Relaxed structures: Im-3m Na(100) on Pnma FeB(110)

3 cells of Na(100) on 2 of FeB(110), with [001] along [001]; the film is strained by −1.1% and −2.8% in the plane and +3.2% along its normal. The learned potential PET-MAD placed the film on the substrate, for up to three pairs of terminations. DFT then relaxed up to 6 Å on each side of the interface, with the rest of the substrate held and the rest of the film rigid, and the same atoms of each slab alone.

The interface (B36Fe36Na18), relaxed in r2SCAN+rVV10:
90
Lattice="4.0674 0 0 0 12.4098 0 0 0 38.4" pbc="T T F"
Fe 0.484 1.247 7.44
Fe 0.484 7.452 7.44
B 2.499 0.554 7.809
B 2.499 6.759 7.809
B 0.466 3.312 7.993
B 0.466 9.517 7.993
Fe 2.518 2.619 8.361
Fe 2.518 8.824 8.361
Fe 1.55 5.035 8.727
Fe 1.55 11.24 8.727
B 3.602 4.342 9.096
B 3.602 10.547 9.096
B 1.568 0.894 9.28
B 1.568 7.099 9.28
Fe 3.583 0.202 9.648
Fe 3.583 6.407 9.648
Fe 0.484 2.617 10.014
Fe 0.484 8.822 10.014
B 2.499 1.925 10.383
B 2.499 8.129 10.383
B 0.466 4.682 10.566
B 0.466 10.887 10.566
Fe 2.518 3.989 10.935
Fe 2.518 10.194 10.935
Fe 1.55 0.2 11.301
Fe 1.55 6.405 11.301
B 3.602 5.712 11.67
B 3.602 11.917 11.67
B 1.568 2.265 11.853
B 1.568 8.47 11.853
Fe 3.583 1.572 12.222
Fe 3.583 7.777 12.222
Fe 0.484 3.987 12.588
Fe 0.484 10.192 12.588
B 2.499 3.295 12.957
B 2.499 9.5 12.957
B 0.466 6.052 13.14
B 0.466 12.257 13.14
Fe 2.518 5.359 13.509
Fe 2.518 11.564 13.509
Fe 1.532 1.583 13.863
Fe 1.535 7.786 13.86
B 3.591 0.884 14.232
B 3.593 7.088 14.229
B 1.564 3.648 14.43
B 1.563 9.854 14.424
Fe 3.568 2.955 14.803
Fe 3.569 9.159 14.795
Fe 0.49 5.356 15.177
Fe 0.486 11.562 15.175
B 2.481 4.671 15.564
B 2.477 10.876 15.557
B 0.461 1.229 15.7
B 0.466 7.432 15.693
Fe 2.495 0.547 16.029
Fe 2.5 6.755 16.025
Fe 1.524 2.95 16.471
Fe 1.531 9.151 16.455
B 3.591 2.254 16.823
B 3.604 8.463 16.81
B 1.601 5.003 17.126
B 1.589 11.195 17.118
Fe 3.613 4.31 17.322
Fe 3.604 10.512 17.303
Fe 0.49 0.491 17.665
Fe 0.503 6.707 17.65
B 2.58 6.074 18.083
B 2.578 12.249 18.077
B 0.419 2.505 18.314
B 0.453 8.732 18.289
Fe 2.458 1.812 18.488
Fe 2.492 8.062 18.485
Na 1.505 4.386 19.777
Na 1.263 10.761 19.793
Na 0.521 7.346 20.613
Na 0.139 1.44 20.899
Na 2.993 9.49 22.54
Na 3.092 5.162 22.772
Na 1.091 11.744 24.293
Na 1.168 2.899 24.37
Na 1.085 7.421 24.613
Na 3.162 1.157 26.709
Na 3.162 5.294 26.709
Na 3.162 9.431 26.709
Na 1.127 3.224 28.843
Na 1.127 7.361 28.843
Na 1.127 11.498 28.843
Na 3.165 1.158 31.068
Na 3.165 5.295 31.068
Na 3.165 9.431 31.068

The strained slab of Im-3m Na(100) alone (Na18), relaxed in r2SCAN+rVV10:
18
Lattice="4.0674 0 0 0 12.4098 0 0 0 24" pbc="T T F"
Na 1.162 3.236 6.453
Na 1.162 7.373 6.453
Na 1.162 11.509 6.453
Na 3.194 1.169 8.752
Na 3.194 5.305 8.752
Na 3.194 9.442 8.752
Na 1.16 3.238 10.965
Na 1.16 7.374 10.965
Na 1.16 11.511 10.965
Na 3.194 1.169 13.071
Na 3.194 5.306 13.071
Na 3.194 9.442 13.071
Na 1.16 3.236 15.205
Na 1.16 7.373 15.205
Na 1.16 11.509 15.205
Na 3.198 1.17 17.43
Na 3.198 5.306 17.43
Na 3.198 9.443 17.43

The interface (B36Fe36Na18), relaxed in r2SCAN+rVV10:
90
Lattice="4.0674 0 0 0 12.4098 0 0 0 38.4" pbc="T T F"
B 0.466 3.312 7.509
B 0.466 9.517 7.509
Fe 2.518 2.619 7.878
Fe 2.518 8.824 7.878
Fe 1.55 5.035 8.244
Fe 1.55 11.24 8.244
B 3.602 4.342 8.613
B 3.602 10.547 8.613
B 1.568 0.894 8.796
B 1.568 7.099 8.796
Fe 3.583 0.202 9.165
Fe 3.583 6.407 9.165
Fe 0.484 2.617 9.531
Fe 0.484 8.822 9.531
B 2.499 1.925 9.9
B 2.499 8.129 9.9
B 0.466 4.682 10.083
B 0.466 10.887 10.083
Fe 2.518 3.989 10.452
Fe 2.518 10.194 10.452
Fe 1.55 0.2 10.818
Fe 1.55 6.405 10.818
B 3.602 5.712 11.187
B 3.602 11.917 11.187
B 1.568 2.265 11.37
B 1.568 8.47 11.37
Fe 3.583 1.572 11.739
Fe 3.583 7.777 11.739
Fe 0.484 3.987 12.105
Fe 0.484 10.192 12.105
B 2.499 3.295 12.473
B 2.499 9.5 12.473
B 0.466 6.052 12.657
B 0.466 12.257 12.657
Fe 2.518 5.359 13.026
Fe 2.518 11.564 13.026
Fe 1.55 1.57 13.392
Fe 1.55 7.775 13.392
B 3.602 0.877 13.76
B 3.602 7.082 13.76
B 1.564 3.634 13.945
B 1.565 9.845 13.945
Fe 3.576 2.943 14.319
Fe 3.571 9.152 14.318
Fe 0.488 5.359 14.671
Fe 0.479 11.563 14.683
B 2.5 4.667 15.047
B 2.493 10.88 15.057
B 0.475 1.219 15.237
B 0.481 7.429 15.215
Fe 2.518 0.541 15.591
Fe 2.525 6.739 15.566
Fe 1.54 2.944 15.975
Fe 1.537 9.145 15.962
B 3.62 8.454 16.338
B 3.625 2.255 16.351
B 1.577 5.035 16.526
B 1.565 11.245 16.533
Fe 3.597 4.346 16.873
Fe 3.59 10.541 16.907
Fe 0.496 6.714 17.144
Fe 0.483 0.52 17.236
B 2.501 6.065 17.665
B 2.477 12.274 17.669
Fe 2.477 1.925 18.031
B 0.429 2.548 17.97
Fe 2.461 8.096 17.994
B 0.438 8.665 17.983
Fe 1.549 4.273 18.439
Fe 1.538 10.412 18.421
B 3.476 3.639 18.869
B 3.486 9.69 18.889
Na 0.052 6.47 19.888
Na 3.602 11.997 20.066
Na 0.833 2.191 20.535
Na 1.823 9.162 21.104
Na 2.504 4.489 21.679
Na 2.248 0.459 23.056
Na 0.282 6.763 24.017
Na 0.177 10.402 24.275
Na 0.255 2.931 24.424
Na 2.266 0.535 26.62
Na 2.266 4.671 26.62
Na 2.266 8.808 26.62
Na 0.232 2.602 28.754
Na 0.232 6.739 28.754
Na 0.232 10.875 28.754
Na 2.27 0.535 30.979
Na 2.27 4.672 30.979
Na 2.27 8.809 30.979
